Relaxed surfaces of Na2NiC4O3N4H6 (P-1)

Miller indices refer to the conventional cell with roughly a = 7.4 Å, b = 8.9 Å, c = 15.1 Å, alpha = 89.1°, beta = 87.5°, gamma = 84.5°. A slab's termination, or an adsorbate's site, needn't be the most stable one. Unless it was free, the lattice is the bulk crystal's, which may come from another functional.

A (-211) slab (64 C, 96 H, 64 N, 32 Na, 16 Ni and 48 O atoms), relaxed in r2SCAN:
320
Lattice="17.3528 0 0 -8.4095 17.6835 0 0 0 28.8876" pbc="T T F"
H -2.255 4.844 7.172
H -5.729 13.508 7.694
H -2.157 8.642 7.983
H 13.918 4.41 8.06
O 14.827 4.751 8.089
H 10.201 13.683 8.258
O -6.251 13.429 8.497
N 12.816 2.725 8.767
O -2.045 8.602 8.938
N 0.323 11.192 8.899
N 0.201 2.254 9.136
N -3.832 11.056 9.147
H 11.499 0.714 9.199
C 11.951 3.376 9.198
H -2.619 9.325 9.246
C -0.487 11.971 9.198
Na 15.156 2.544 9.31
C 1.038 3.041 9.329
N 8.769 11.133 9.424
C -3.043 11.872 9.41
O 2.567 17.604 9.363
Na 0.344 8.896 9.547
N 4.553 11.132 9.497
C 7.933 11.941 9.481
C 5.351 11.979 9.529
H 3.218 16.9 9.51
H 6.176 17.179 9.485
H 2.925 0.367 9.577
N 4.342 2.044 9.603
N 8.584 2.351 9.569
C 3.595 2.938 9.635
Ni 6.668 13.26 9.596
C 8.016 14.495 9.62
N 8.894 15.263 9.617
C 9.386 3.189 9.655
Ni 2.339 4.282 9.681
C 1.07 5.603 9.67
N 0.279 6.457 9.661
O 6.393 8.619 9.71
H 5.815 9.393 9.662
H 3.247 9.675 9.659
Na 11.183 11.265 9.677
C 5.444 14.63 9.738
Ni -1.772 13.137 9.784
O 15.053 0.233 9.904
H 5.711 0.645 9.928
Ni 10.657 4.487 9.864
H 5.81 7.878 9.928
H 11.524 8.256 9.917
N 4.731 15.544 9.856
Na -2.168 6.336 9.951
H 3.186 8.167 10.004
O 2.642 8.97 9.957
Na -8.359 17.661 9.991
Na 0.327 17.668 9.955
C 3.582 5.587 10.072
C 11.942 5.764 10.111
C -0.495 14.417 10.084
O -5.958 17.408 10.126
N 12.779 6.558 10.279
Na 8.598 8.785 10.261
O 10.995 8.978 10.286
N 0.279 15.263 10.273
H -2.598 16.835 10.315
O -2.088 17.657 10.286
N 4.283 6.474 10.352
C -3.02 14.298 10.439
Na -6.144 14.974 10.427
C 9.373 5.648 10.468
H 1.572 11.906 10.471
H 14.525 0.353 10.724
H 3.085 11.891 10.656
N 8.577 6.41 10.839
H 7.243 2.824 10.893
N -3.776 15.059 10.897
H 5.726 2.927 11.018
H -5.55 17.563 10.993
O 15.195 4.089 11.058
H 11.411 9.087 11.162
O 2.255 11.926 11.16
O 11.052 12.768 11.499
H 1.698 15.46 11.485
O 6.53 2.889 11.556
H -1.364 4.163 11.611
H 14.469 4.16 11.703
N -0.294 9.528 11.838
N 13.276 0.689 12.004
H 10.218 12.79 11.994
H 7.334 6.619 12.2
H 1.608 6.763 12.195
Na 2.223 9.709 12.23
H -5.625 12.797 12.196
C 12.399 1.392 12.309
O -1.933 6.996 12.265
H -1.437 7.828 12.304
C -1.085 10.259 12.281
O 2.222 15.55 12.305
N -0.106 0.519 12.411
N 8.971 0.486 12.445
N 12.808 9.433 12.441
Na 4.563 15.875 12.415
Na 6.526 0.668 12.59
C 9.806 1.271 12.646
C 0.676 1.365 12.595
N 4.632 9.392 12.638
C -3.676 10.19 12.606
H -1.337 6.337 12.661
N 8.926 9.299 12.712
C 5.496 10.161 12.741
O -6.587 15.677 12.703
H 7.493 16.713 12.707
N 3.987 0.416 12.779
O 2.062 7.351 12.81
C 8.105 10.121 12.801
H 1.768 16.271 12.762
C 3.222 1.291 12.85
Ni 11.105 2.538 12.903
Ni 1.971 2.625 12.899
Na 4.44 6.98 12.855
Na 13.044 7.001 12.851
Ni -2.352 11.411 12.93
Ni 6.814 11.418 12.935
H -1.371 15.418 12.854
H -7.042 16.502 12.92
C 0.728 3.975 12.958
N -0.063 4.829 13.02
O 6.775 6.575 13.004
H 10.097 7.689 13.034
C 5.51 12.693 13.034
H 7.421 15.214 13.02
O 6.882 16.018 12.999
C 12.407 3.802 13.114
Na 2.207 13.292 13.131
N 4.692 13.518 13.101
H 10.17 14.986 13.054
C 3.313 3.833 13.198
N 13.267 4.581 13.225
C 8.073 12.732 13.157
C -1.045 12.637 13.306
N 8.84 13.598 13.311
Na -4.205 15.704 13.3
N 4.18 4.585 13.38
H 10.182 6.197 13.392
O 10.698 7.016 13.398
O -1.874 16.057 13.374
Na 6.63 4.24 13.512
C -3.633 12.571 13.53
C 9.846 3.681 13.582
H 1.497 7.344 13.606
N -0.215 13.404 13.581
H 14.371 1.21 13.67
H 7.296 7.021 13.684
H 15.885 1.204 13.839
N -4.482 13.298 13.858
N 9.061 4.395 14.06
H 11.696 9.819 14.097
O 2.153 11.035 14.149
H 10.179 9.882 14.179
H -1.368 16.107 14.206
O 15.063 1.237 14.349
O 6.472 2.001 14.538
H 14.493 4.814 14.682
O 10.972 9.887 14.738
H 2.947 11.04 14.708
H 1.429 11.103 14.79
N 4.065 16.527 14.827
H 5.65 2.034 15.049
N 0.255 7.624 15.03
H 7.163 2.029 15.218
H 5.829 13.9 15.204
N 13.34 7.518 15.306
H -5.725 13.578 15.282
C 3.28 17.241 15.306
C -0.594 8.351 15.357
Na 6.495 16.681 15.375
O 15 4.865 15.514
O 2.427 13.906 15.489
H 2.944 14.725 15.496
N 8.945 16.337 15.508
Na -0.023 5.218 15.588
N 4.286 7.324 15.576
C -3.182 8.284 15.581
C 5.053 8.189 15.731
N -0.141 16.341 15.663
C -7.541 17.089 15.689
H 2.955 5.936 15.833
N 8.434 7.404 15.786
Na 10.919 7.629 15.757
C 0.718 17.119 15.773
O 6.244 4.904 15.888
H 5.705 5.708 15.867
C 7.615 8.228 15.854
H 3.029 13.233 15.854
O 6.351 14.347 15.884
N -4.164 16.093 15.868
C -4.956 16.947 15.929
Ni 2.211 0.613 15.988
Ni 10.43 0.7 15.985
C 0.96 1.947 16.037
H 2.815 4.42 15.968
H 14.496 5.504 16.034
Ni -1.875 9.511 15.957
Ni 6.311 9.504 15.953
Na 0.081 13.921 16.037
Na 8.685 13.941 16.032
N 0.195 2.822 16.108
H 11.357 4.651 16.126
C 5.02 10.8 16.087
C 7.629 10.761 16.146
O -6.29 13.571 16.078
C 11.728 1.968 16.242
H 5.633 4.209 16.181
O 2.36 5.245 16.185
N 4.2 11.623 16.176
H -2.891 14.585 16.226
C 3.506 1.874 16.293
Na 15.008 2.571 16.297
C -0.552 10.732 16.281
N 8.494 11.53 16.25
N 12.564 2.752 16.442
N 0.317 11.489 16.446
N 4.288 2.72 16.476
Na 8.562 5.047 16.472
C 9.136 1.847 16.579
O 10.903 5.372 16.583
C -3.142 10.663 16.606
H -2.79 13.094 16.583
O -2.294 13.926 16.623
H 1.398 8.124 16.691
Na 10.902 11.213 16.658
H -5.835 14.159 16.692
H 5.792 14.302 16.688
N 8.259 2.55 16.884
H 2.908 8.132 16.894
N -3.934 11.394 17.049
H -1.344 16.762 17.185
O 15.005 0.349 17.332
H -2.864 16.759 17.277
H 11.428 5.462 17.403
O 2.073 8.154 17.388
O 10.871 8.996 17.727
H 1.715 11.835 17.726
O -2.069 16.833 17.829
H 15.809 0.312 17.869
H 1.322 3.359 17.895
H 14.292 0.415 17.994
N -0.451 5.863 17.99
N 4.549 14.512 18.049
H 7.01 2.885 18.164
H 10.041 9.031 18.231
C -1.207 6.624 18.449
H 11.553 9.015 18.416
C 3.752 15.274 18.42
Na 1.917 5.948 18.461
N 8.843 14.447 18.535
O 15.213 3.265 18.601
H -1.63 4.087 18.573
N 12.846 5.659 18.615
O 2.13 11.944 18.601
Na 4.527 12.137 18.626
N 0.346 14.364 18.608
O 1.731 3.514 18.761
C 13.62 6.505 18.804
C 1.183 15.158 18.776
C 9.543 15.335 18.815
Na 4.131 3.261 18.896
Na 12.798 3.254 18.932
O 10.484 11.952 18.931
H 9.939 12.754 18.883
Na -2.06 14.586 18.937
H 15.824 2.594 18.96
O 6.481 3.006 18.983
N 8.394 5.378 19.031
H 1.601 12.666 18.97
H 7.316 13.044 18.959
Ni 2.468 16.435 19.023
C 7.681 6.292 19.15
Ni -2.456 7.785 19.104
C 12.148 0.049 19.233
Na 1.943 9.656 19.21
H 9.879 11.247 19.229
H 7.31 11.529 19.226
O 6.733 12.302 19.178
N -4.507 14.465 19.226
C -5.297 15.319 19.217
Ni -6.567 16.64 19.207
C 0.587 0.301 19.253
N 12.95 0.887 19.318
N -0.16 1.194 19.284
H 1.257 2.872 19.311
N 4.231 5.659 19.271
C 5.109 6.427 19.268
Ni 6.458 7.662 19.291
Na -4.572 12.026 19.341
H 6.949 3.743 19.402
H 9.907 4.022 19.378
C 7.774 8.943 19.359
C 5.192 8.981 19.407
N 8.572 9.79 19.39
O 10.558 3.318 19.524
C -1.185 9.05 19.478
N 4.356 9.789 19.463
C 3.144 0.198 19.558
Na 6.379 0.695 19.578
H -1.608 11.597 19.641
H 10.036 2.524 19.688
C -3.741 8.951 19.689
N -0.395 9.866 19.741
C 1.175 17.546 19.69
N 3.981 0.985 19.751
O -2.182 12.32 19.95
N -4.551 9.73 19.989
N 8.719 0.514 20.12
O 2.024 7.492 20.391
H 2.925 7.238 20.63
O -1.701 16.171 20.799
H -0.793 16.512 20.827
H -2.07 12.28 20.904
H 1.502 7.413 21.194
H -1.972 16.078 21.716

A (10-1) slab (64 C, 96 H, 64 N, 32 Na, 16 Ni and 48 O atoms), relaxed in r2SCAN:
320
Lattice="16.9648 0 0 -1.0714 17.5677 0 0 0 27.6241" pbc="T T F"
H 13.654 0.036 7.637
H 13.089 8.649 7.591
Na 5.826 12.918 7.621
N 10.147 8.454 7.83
N 9.538 17.219 7.766
N 7.886 11.92 7.951
C 9.078 8.678 8.232
C 8.464 17.376 8.189
H 14.237 7.918 8.316
C 7.707 10.834 8.335
H 11.969 11.332 8.282
N 1.382 12.909 8.322
H 13.7 16.79 8.317
O 12.738 16.962 8.335
H 4.134 6.491 8.413
O 13.276 8.094 8.353
H 11.003 10.122 8.43
H 12.352 2.628 8.462
N 1.897 4.067 8.455
N 16.127 7.535 8.485
H 3.052 12.346 8.5
H 3.373 15.592 8.498
N 15.583 16.331 8.479
H 11.387 1.418 8.561
H 3.738 3.51 8.61
C 16.11 6.378 8.622
C 0.256 13.099 8.552
C 15.577 15.171 8.581
C 0.771 4.286 8.652
O 4.007 12.177 8.672
O 4.682 3.473 8.841
H 2.884 5.715 8.85
H 8.799 13.324 8.804
H 2.185 14.665 8.838
Na 10.944 15.519 8.777
C 8.28 1.918 8.901
N 8.517 3.053 8.869
Na 11.449 6.696 8.904
Ni 7.441 9.124 8.926
O 11.545 10.759 8.929
Ni 15.444 13.368 8.896
N 5.994 14.83 8.899
C 6.365 15.933 8.94
Ni 7.899 0.13 8.957
Ni 15.955 4.583 8.969
H 1.156 10.147 9.015
H 1.784 1.552 9.131
O 11.977 1.992 9.079
H 4.855 2.56 9.099
O 3.519 6.394 9.146
H 4.066 11.332 9.149
C 13.645 13.588 9.12
H 9.292 4.55 9.244
C 14.159 4.801 9.218
N 12.493 13.715 9.228
O 2.832 15.278 9.229
C 15.726 2.833 9.427
N 13.008 4.905 9.362
C 15.236 11.613 9.363
O 9.293 13.929 9.392
C 7.144 7.407 9.481
O 9.797 5.275 9.688
C 5.809 9.53 9.655
N 15.069 10.523 9.73
C 6.315 0.52 9.779
N 15.534 1.742 9.777
N 6.889 6.335 9.848
O 1.454 9.877 9.891
O 1.996 1.183 9.997
H 8.611 14.313 9.955
H 9.087 5.795 10.088
N 4.778 9.753 10.152
N 5.315 0.771 10.322
H 1.706 10.706 10.324
Na 13.478 0.623 10.435
Na 13.003 9.392 10.389
H 2.32 1.953 10.489
Na 10.836 12.4 10.526
Na 4.314 13.824 10.54
Na 5.033 4.986 10.588
Na 11.317 3.699 10.732
Na 2.941 8.099 10.704
Na 16.418 8.721 10.668
Na 15.865 17.558 10.655
H 7.263 3.288 10.905
Na 2.309 16.948 10.857
N 10.591 16.558 10.973
N 11.187 7.852 11.082
H 6.651 11.844 11.063
H 14.332 6.816 11.195
H 13.803 15.601 11.15
O 13.87 16.526 11.411
N 0.924 6.968 11.503
O 14.425 7.74 11.453
O 5.961 12.363 11.495
N 0.308 15.754 11.526
C 9.604 16.828 11.528
O 6.672 3.553 11.624
C 10.172 8.099 11.594
N 8.926 11.352 11.611
N 2.653 12.3 11.595
N 3.288 3.516 11.772
C 0.715 5.876 11.842
C 0.096 14.651 11.822
C 8.763 10.231 11.879
O 12.452 11.122 11.881
C 1.55 12.552 11.874
O 13.004 2.346 12.002
C 2.175 3.779 11.988
N 9.734 2.558 12.125
O 4.408 6.74 12.117
H 13.14 11.774 12.082
H 6.476 12.972 12.065
H 10.912 14.809 12.094
O 3.901 15.526 12.144
C 9.467 1.431 12.201
H 13.707 2.982 12.204
H 7.223 4.126 12.184
Ni 0.413 4.135 12.321
H 11.521 6.095 12.282
Ni 8.546 8.474 12.342
Ni -0.197 12.9 12.269
H 14.176 7.751 12.397
O 11.025 13.89 12.377
H 13.619 16.527 12.355
Ni 8.026 17.217 12.36
Na 5.093 2.039 12.514
H 5.079 7.345 12.463
Na 4.423 10.824 12.477
H 4.54 16.176 12.472
O 11.658 5.191 12.598
C 15.008 13.287 12.634
C 7.682 15.437 12.583
C 0.17 2.364 12.741
C 15.624 4.524 12.689
H 11.996 11.013 12.732
C -0.404 11.125 12.7
H 11.948 13.837 12.683
H 12.552 2.23 12.85
H 12.604 5.143 12.827
C 8.339 6.72 12.827
N 7.466 14.31 12.78
N 14.516 4.781 12.945
H 3.872 6.526 12.894
O 2.657 9.308 12.874
N 13.897 13.554 12.862
H 3.384 15.306 12.935
O 3.242 0.549 12.984
N 0.061 1.231 12.995
H 1.757 9.64 12.997
N -0.463 9.992 12.97
C 7.49 0.037 13.14
N 8.188 5.61 13.144
C 6.91 8.851 13.067
H 2.383 0.956 13.16
H 2.739 8.598 13.535
N 5.853 9.068 13.505
N 6.441 0.244 13.6
H 2.231 17.399 13.64
Na 9.273 12.789 13.658
Na 9.973 4.122 13.966
N 12.804 16.667 14.024
H -1.022 17.079 13.984
N 13.393 7.843 14.119
H -0.458 8.313 14.089
N 11.057 11.301 14.48
H -0.102 15.955 14.464
C 11.755 16.874 14.484
H 0.523 7.271 14.627
C 12.336 8.06 14.557
N 2.22 15.68 14.629
O -0.961 16.362 14.64
H 15.862 1.605 14.689
N 2.744 6.919 14.654
H 15.373 10.385 14.73
N 4.73 12.13 14.679
N 11.78 2.601 14.844
N 5.349 3.357 14.762
O -0.377 7.603 14.75
C 10.907 10.191 14.797
H 6.641 11.768 14.797
H 6.694 14.681 14.774
H 7.297 3.074 14.941
C 2.685 5.786 14.924
H 7.25 5.898 14.892
C 3.622 12.387 14.935
C 2.11 14.547 14.883
C 11.564 1.474 15.041
C 4.238 3.624 14.99
O 7.587 11.72 15.026
Na 14.823 6.087 15.147
Na 14.153 14.872 15.11
H 14.705 0.735 15.152
O 8.22 3.021 15.247
H 5.069 9.16 15.227
H 14.167 9.566 15.161
H 5.627 0.384 15.269
Ni 10.699 8.437 15.282
H 7.725 10.816 15.342
Ni 1.867 12.776 15.303
Ni 10.148 17.262 15.264
Ni 2.478 4.011 15.355
H 12.023 12.785 15.44
H 5.539 13.929 15.42
C 9.778 15.48 15.423
O 15.345 1.385 15.48
H 8.334 2.102 15.53
H 6.105 5.137 15.542
O 14.838 10.171 15.508
N 9.512 14.353 15.499
H 12.77 3.939 15.559
C 0.106 13.132 15.636
O 6.242 14.565 15.622
O 6.793 5.789 15.743
C 10.482 6.68 15.745
C 2.185 2.26 15.802
C 0.73 4.359 15.75
C 1.566 11.035 15.782
N 15.957 13.395 15.852
N 16.593 4.611 16.029
N 10.319 5.559 16.013
C 9.074 8.812 16.03
O 12.574 13.358 16
C 9.642 0.083 16.096
N 1.973 1.157 16.098
O 13.285 4.548 16.129
N 1.357 9.943 16.121
O 5.375 0.384 16.213
O 4.821 9.171 16.171
H 4.914 10.095 16.429
H 5.443 1.31 16.474
N 8.059 9.059 16.542
H 12.595 5.066 16.561
N 8.654 0.353 16.651
H 11.983 13.623 16.719
Na 15.866 17.53 16.768
Na 16.305 8.812 16.92
Na 7.928 13.212 16.892
Na 2.828 8.19 16.956
Na 14.213 11.925 17.036
Na 2.31 16.921 16.969
Na 14.932 3.087 17.084
Na 8.41 4.51 17.098
H -0.039 14.958 17.135
Na 6.243 7.519 17.235
Na 5.768 16.288 17.189
H 0.575 6.205 17.3
N 13.931 16.14 17.302
N 14.467 7.158 17.472
H 10.159 11.116 17.536
O 0.285 15.728 17.627
H 10.634 2.598 17.669
O 0.827 7.034 17.733
N 12.357 10.576 17.776
N 3.711 15.169 17.847
C 12.931 16.391 17.845
N 4.176 6.388 17.894
O 9.449 11.636 17.936
C 13.437 7.381 17.969
C 12.101 9.504 18.144
O 9.953 2.982 18.232
C 3.519 14.078 18.198
C 4.01 5.298 18.261
N 6.238 12.006 18.262
O 16.413 1.633 18.395
N 6.752 3.196 18.396
C 5.087 12.11 18.406
H 9.953 12.361 18.38
C 5.6 3.323 18.504
H 15.18 5.579 18.475
O 15.727 10.517 18.478
H 14.391 14.351 18.525
O 7.269 14.919 18.545
H 0.497 15.359 18.493
H 1.125 6.764 18.609
C 12.881 0.977 18.684
N 13.251 2.081 18.725
Ni 3.802 3.543 18.728
O 7.7 6.152 18.695
Ni 11.805 7.786 18.698
Na 7.796 10.215 18.72
Ni 3.291 12.328 18.655
C 10.966 14.993 18.723
Ni 11.347 16.781 18.667
Na 8.302 1.392 18.847
H 0.096 2.246 18.786
H 10.447 3.587 18.82
H -0.603 11.196 18.774
O 14.564 13.438 18.783
N 10.729 13.858 18.755
C 3.669 1.739 19.043
O 15.239 4.734 18.952
C 3.136 10.533 19.002
C 1.51 12.625 18.972
H 15.508 13.401 19.014
N 3.662 0.58 19.145
H 15.872 1.319 19.126
C 2.025 3.812 19.072
H 16.193 4.565 19.124
N 3.119 9.376 19.139
H 7.858 15.493 19.063
H 8.243 6.789 19.194
H 15.111 10.42 19.211
N 0.384 12.844 19.169
H 6.893 14.283 19.162
H 5.546 0.121 19.307
N 0.899 4.002 19.302
H 7.276 5.579 19.342
C 11.539 6.077 19.289
O 5.97 8.817 19.271
H 5.008 8.993 19.308
O 5.436 17.516 19.289
C 10.168 8.232 19.392
C 9.71 17.102 19.435
N 11.36 4.991 19.673
N 9.098 8.457 19.794
N 8.636 17.26 19.858
Na 13.42 3.993 20.003
H 6.157 8.262 20.033
H 5.592 16.875 19.987

A (1-11) slab (48 C, 72 H, 48 N, 24 Na, 12 Ni and 36 O atoms), relaxed in r2SCAN with the first 136 atoms held:
240
Lattice="12.051 0 0 -4.5209 15.8275 0 0 0 31.9998" pbc="T T F"
C 3.677 3.866 11.863
Na 9.722 2.964 12.043
O 7.756 8.252 11.969
H 4.037 0.995 12.107
Ni 4.059 5.638 12.119
C 4.415 7.423 12.315
H 6.836 8.25 12.268
N 4.627 8.564 12.405
H 1.508 9.488 12.412
Ni 7.698 13.932 12.395
O 4.488 0.2 12.451
O 3.582 11.826 12.479
H 2.661 12.141 12.508
H 0.185 4.542 12.581
H 8.23 8.796 12.624
O -0.107 3.628 12.687
H 4.104 12.599 12.735
Na 6.778 0.844 12.826
N 0.786 12.58 13.016
C -3.704 15.535 13.015
C 2.557 5.839 13.146
N 8.844 4.958 13.166
H 4.051 0.022 13.294
H -1.456 7.408 13.341
N 1.229 0.727 13.398
O 1.397 9.634 13.363
H 0.98 10.507 13.41
C 6.156 14.107 13.375
H 9.49 0.421 13.588
O 9.073 1.294 13.635
N -2.81 10.201 13.6
C -0.207 12.649 13.623
H -0.125 3.52 13.657
H 6.419 10.906 13.704
N 1.626 5.97 13.832
C 7.913 5.089 13.852
C -2.398 11.221 13.984
N 5.163 14.175 13.982
Na 3.693 10.084 14.172
O -1.474 7.3 14.311
H 1.845 14.157 14.263
H 2.24 2.132 14.374
H -1.765 6.386 14.417
O 5.982 10.728 14.548
H 3.288 14.615 14.49
O 2.367 14.93 14.519
H 8.963 1.44 14.586
N 5.843 2.364 14.594
Ni -1.749 12.823 14.603
H 3.634 2.678 14.73
C 6.055 3.505 14.683
Ni 6.412 5.29 14.879
H 6.434 9.933 14.891
O 2.714 2.676 15.029
Na 0.749 7.964 14.955
C 6.793 7.062 15.135
H 0.534 0.569 15.334
C -1.119 14.412 15.253
N 7.027 8.181 15.358
N -0.496 3.616 15.522
C -3.272 13.075 15.588
O 3.037 8.449 15.749
Na 9.436 8.806 15.745
N -0.709 15.425 15.652
H 3.431 7.567 15.847
N 3.13 11.853 15.789
C 4.888 5.508 15.866
Na 1.708 4.647 16
Na 5.473 12.561 16
C 10.579 3.787 16.134
H -0.015 1.728 16.153
N 7.816 13.27 16.21
Na 6.031 0.489 16.255
O 0.379 0.846 16.25
N -0.396 9.697 16.348
C 2.168 12.048 16.412
N 3.912 5.679 16.478
N 8.44 1.114 16.641
H 2.882 8.726 16.666
C 0.014 10.711 16.747
C 8.674 2.232 16.865
Na 2.668 1.33 17.044
O 0.702 6.619 16.971
Ni 9.056 4.005 17.121
H 4.513 15.189 17.109
C 9.413 5.79 17.317
H -0.218 6.617 17.269
N 9.624 6.931 17.406
H 6.505 7.855 17.413
Ni 0.644 12.299 17.396
O 8.579 10.193 17.481
H 7.658 10.508 17.51
O 4.964 14.395 17.452
H 5.182 2.909 17.582
H 1.176 7.163 17.625
O 4.89 1.995 17.689
H -2.95 10.966 17.737
Na 7.254 15.039 17.828
N 5.783 10.947 18.018
C 1.293 13.902 18.016
C 7.554 4.206 18.148
N 1.79 3.325 18.168
H 3.541 5.775 18.343
H 4.527 14.216 18.295
O 6.394 8.001 18.365
H 5.977 8.874 18.411
C -0.898 12.473 18.377
N 1.705 14.922 18.4
N 2.187 8.567 18.602
C 4.79 11.016 18.625
H -2.085 14.615 18.59
O -2.502 15.488 18.637
H 4.872 1.887 18.658
H -0.635 9.273 18.706
N 6.623 4.336 18.833
C 0.859 3.456 18.854
C 2.599 9.587 18.985
N -1.891 12.542 18.984
Na 8.69 8.45 19.174
O 3.523 5.667 19.312
H 6.842 12.524 19.265
H 7.237 0.499 19.376
H 3.232 4.753 19.419
O -1.072 9.094 19.549
H 8.285 12.982 19.492
O 7.364 13.297 19.52
N 10.84 0.73 19.595
Ni 3.248 11.19 19.605
H -2.612 15.634 19.588
H 8.631 1.045 19.732
C 11.052 1.872 19.684
Ni -0.642 3.657 19.881
H -0.62 8.3 19.892
O 7.711 1.043 20.031
Na 5.746 6.331 19.957
C -0.261 5.429 20.137
H -1.126 13.957 6.871
H 8.518 10.827 7.335
O -1.615 13.274 7.333
H -2.51 13.64 7.49
N 7.792 13.809 8.118
H 8.144 12.021 8.212
O 8.521 11.113 8.253
H 5.253 9.956 8.423
N 4.099 7.044 8.597
N 4.131 11.87 8.697
C 6.821 14.107 8.684
H 5.195 8.445 8.784
O 5.656 9.292 9
H 1.737 12.545 8.955
C 4.565 12.907 9.001
C 3.059 6.93 9.102
Na -1.308 11.855 9.139
H 9.483 3.917 9.357
O 1.014 12.34 9.562
Ni 5.268 14.505 9.574
N 0.747 4.088 9.689
C 1.071 5.204 9.739
H -1.186 4.334 9.879
Ni 1.432 6.99 9.961
Na 7.697 9.754 10.017
H 1.349 11.523 9.995
O 9.908 4.404 10.068
C 10.498 0.239 10.224
C 1.736 8.762 10.227
H 7.371 1.925 10.389
C 3.683 14.894 10.4
N 1.914 9.888 10.466
N 10.925 1.219 10.685
N 6.635 5.185 10.655
O -1.995 10.138 10.696
C -0.172 7.197 10.81
Na 4.37 10.413 10.761
N -1.847 13.505 10.814
H -1.598 9.263 10.856
N 2.665 15.149 10.906
H 7.079 3.334 10.965
Na 8.743 6.204 11.14
Na 0.472 14.14 11.087
Na 1.036 2.237 11.235
O 7.484 2.469 11.174
C 5.622 5.387 11.19
N -1.191 7.386 11.346
N 6.596 11.334 11.421
C -2.823 13.687 11.418
H -2.142 10.472 11.595
N 3.427 2.741 11.692
C 7.047 12.346 11.776
C 3.9 12.776 20.224
N -0.011 6.553 20.308
H 1.037 14.651 20.405
C 1.718 11.435 20.582
N 4.351 13.788 20.579
N 4.608 1.908 20.654
C 9.846 3.908 20.809
O 7.983 6.826 20.825
Na 2.381 7.058 20.765
Na 6.724 3.091 20.86
Na -1.577 10.983 20.913
H 8.388 5.961 21.035
H 5.014 0.032 21.144
N 8.281 9.973 21.094
C 3.588 2.098 21.19
N 0.742 11.617 21.186
Na 6.576 14.709 21.238
N 8.832 4.11 21.345
N 4.542 8.076 21.314
O 0.89 14.985 21.304
N -3.019 15.234 21.534
H 8.096 7.37 21.611
C 7.263 10.228 21.6
C 1.68 0.533 21.773
C 4.969 9.055 21.776
O 5.559 4.891 21.932
Ni 1.984 2.305 22.038
H -2.454 13.6 22.005
Na 3.25 15.369 21.982
H 4.603 4.961 22.121
C 2.345 4.09 22.26
N 2.669 5.207 22.311
Ni 5.678 10.617 22.426
O -2.119 12.782 22.438
H 5.984 5.378 22.642
C 0.357 2.364 22.898
Na 0.203 13.267 22.861
O 9.811 0.003 23
C 6.381 12.215 22.999
H -2.842 12.577 23.045
H 10.273 0.85 23.215
C 4.126 11.015 23.316
N 6.815 13.253 23.303
N 11.368 2.251 23.403
H 5.694 15.167 23.576
O 2.425 14.009 23.747
H 2.802 13.101 23.788
N 3.155 11.314 23.882
H 1.405 11.483 24.509
O 0.51 11.849 24.667
H 2.428 14.295 24.665
H 0.022 11.166 25.129
